Relaxed point defects in TaSi2 (P6422)

Each is one defect in a periodic cell, named by the atoms that it adds and removes. Nearby atoms may have rearranged, and its site needn't be the most stable one. Unless it was free, the lattice is the bulk crystal's, which may come from another functional.

Au in place of one Ta atom (AuSi48Ta23), relaxed in r2SCAN:
72
Lattice="4.7795 8.2783 0 4.7795 -8.2783 0 0 0 -13.1106" pbc="T T T"
Ta 4.779 -4.139 -13.106
Si 4.861 1.37 -13.075
Si 4.698 6.909 -13.075
Ta 3.611 -6.213 -10.925
Si 6.023 -4.805 -10.913
Si 3.536 -3.474 -10.913
Ta 5.948 -2.065 -10.925
Si 3.63 -0.655 -10.852
Si 8.408 -0.656 -10.907
Si 1.149 0.655 -10.852
Si 5.931 0.656 -10.907
Ta 3.594 2.07 -10.927
Si 6.028 3.476 -10.921
Si 3.531 4.802 -10.921
Ta 5.965 6.209 -10.927
Ta 5.975 -6.202 -8.716
Si 3.526 -4.809 -8.733
Si 6.033 -3.47 -8.733
Ta 3.584 -2.076 -8.716
Si 1.137 -0.675 -8.719
Si 5.909 -0.665 -8.728
Si 3.642 0.675 -8.719
Si 8.43 0.665 -8.728
Ta 5.974 2.068 -8.74
Si 3.522 3.479 -8.733
Si 6.037 4.799 -8.733
Ta 3.585 6.21 -8.74
Si 4.778 -6.963 -6.552
Ta 4.779 -4.139 -6.553
Si 2.39 -2.841 -6.555
Si 7.169 -2.826 -6.555
Si 4.781 -1.315 -6.552
Ta 2.39 0 -6.555
Ta 7.169 0 -6.555
Si 4.781 1.315 -6.559
Si 2.39 2.841 -6.555
Si 7.169 2.826 -6.555
Ta 4.779 4.139 -6.558
Si 4.778 6.963 -6.559
Ta 3.585 -6.21 -4.371
Si 6.037 -4.799 -4.378
Si 3.522 -3.479 -4.378
Ta 5.974 -2.068 -4.371
Si 3.642 -0.675 -4.391
Si 8.43 -0.665 -4.383
Si 1.137 0.675 -4.391
Si 5.909 0.665 -4.383
Ta 3.584 2.076 -4.394
Si 6.033 3.47 -4.378
Si 3.526 4.809 -4.378
Ta 5.975 6.202 -4.394
Si 1.149 -0.655 -2.258
Si 3.63 0.655 -2.258
Ta 5.965 -6.209 -2.183
Si 3.531 -4.802 -2.189
Si 6.028 -3.476 -2.189
Ta 3.594 -2.07 -2.183
Si 5.931 -0.656 -2.204
Si 8.408 0.656 -2.204
Ta 5.948 2.065 -2.185
Si 3.536 3.474 -2.198
Si 6.023 4.805 -2.198
Ta 3.611 6.213 -2.185
Si 4.698 -6.909 -0.036
Si 2.39 -2.943 0
Si 7.169 -2.811 0
Si 4.861 -1.37 -0.036
Au 2.39 0 0
Ta 7.169 0 0
Si 7.169 2.811 0
Si 2.39 2.943 0
Ta 4.779 4.139 -0.004

Au in place of one Si atom (AuSi47Ta24), relaxed in r2SCAN:
72
Lattice="4.7795 8.2783 0 4.7795 -8.2783 0 0 0 -13.1106" pbc="T T T"
Si 2.385 -2.827 -13.108
Ta 7.121 -0.036 -13.108
Si 7.223 2.8 -13.106
Si 6.006 -4.807 -10.93
Si 3.522 -3.485 -10.911
Ta 5.975 -2.068 -10.929
Si 3.638 -0.654 -10.917
Si 8.422 -0.653 -10.936
Si 1.144 0.65 -10.922
Si 5.914 0.658 -10.92
Ta 3.588 2.074 -10.922
Si 6.029 3.487 -10.922
Si 3.522 4.792 -10.926
Ta 5.965 6.204 -10.92
Ta 8.309 2.081 -10.813
Ta 5.963 -6.208 -8.736
Si 3.525 -4.777 -8.711
Si 6.032 -3.483 -8.745
Ta 3.578 -2.065 -8.735
Si 1.142 -0.655 -8.743
Si 5.915 -0.661 -8.738
Si 8.425 0.634 -8.717
Si 3.644 0.656 -8.741
Ta 5.986 2.067 -8.735
Si 3.521 3.483 -8.742
Si 6.025 4.796 -8.733
Ta 3.588 6.201 -8.737
Si 4.779 -6.968 -6.555
Ta 4.779 -4.138 -6.555
Si 2.389 -2.826 -6.551
Si 7.17 -2.826 -6.559
Si 4.779 -1.316 -6.555
Ta 2.396 -0.003 -6.56
Ta 7.163 -0.003 -6.551
Si 4.779 1.312 -6.555
Si 2.393 2.825 -6.56
Si 7.166 2.825 -6.55
Ta 4.779 4.139 -6.555
Si 4.779 6.96 -6.555
Ta 3.596 -6.208 -4.375
Si 6.034 -4.777 -4.399
Si 3.527 -3.483 -4.366
Ta 5.981 -2.065 -4.375
Si 3.644 -0.661 -4.372
Si 8.417 -0.655 -4.368
Si 1.134 0.634 -4.393
Si 5.915 0.656 -4.37
Ta 3.573 2.067 -4.376
Si 6.038 3.483 -4.369
Si 3.534 4.796 -4.378
Ta 5.971 6.201 -4.373
Ta 1.25 2.081 -2.298
Si 3.553 -4.807 -2.18
Si 6.037 -3.485 -2.199
Ta 3.584 -2.068 -2.182
Si 1.137 -0.653 -2.175
Si 5.921 -0.654 -2.194
Si 8.415 0.65 -2.188
Si 3.645 0.658 -2.191
Ta 5.971 2.074 -2.188
Si 3.53 3.487 -2.188
Si 6.037 4.792 -2.184
Ta 3.594 6.204 -2.191
Au 4.779 -6.907 0
Ta 4.779 -4.051 0
Si 7.174 -2.827 -0.003
Si 4.779 -1.299 0
Ta 2.438 -0.036 -0.003
Si 4.779 1.317 0
Si 2.336 2.8 -0.005
Ta 4.779 4.133 0
Si 4.779 6.973 0
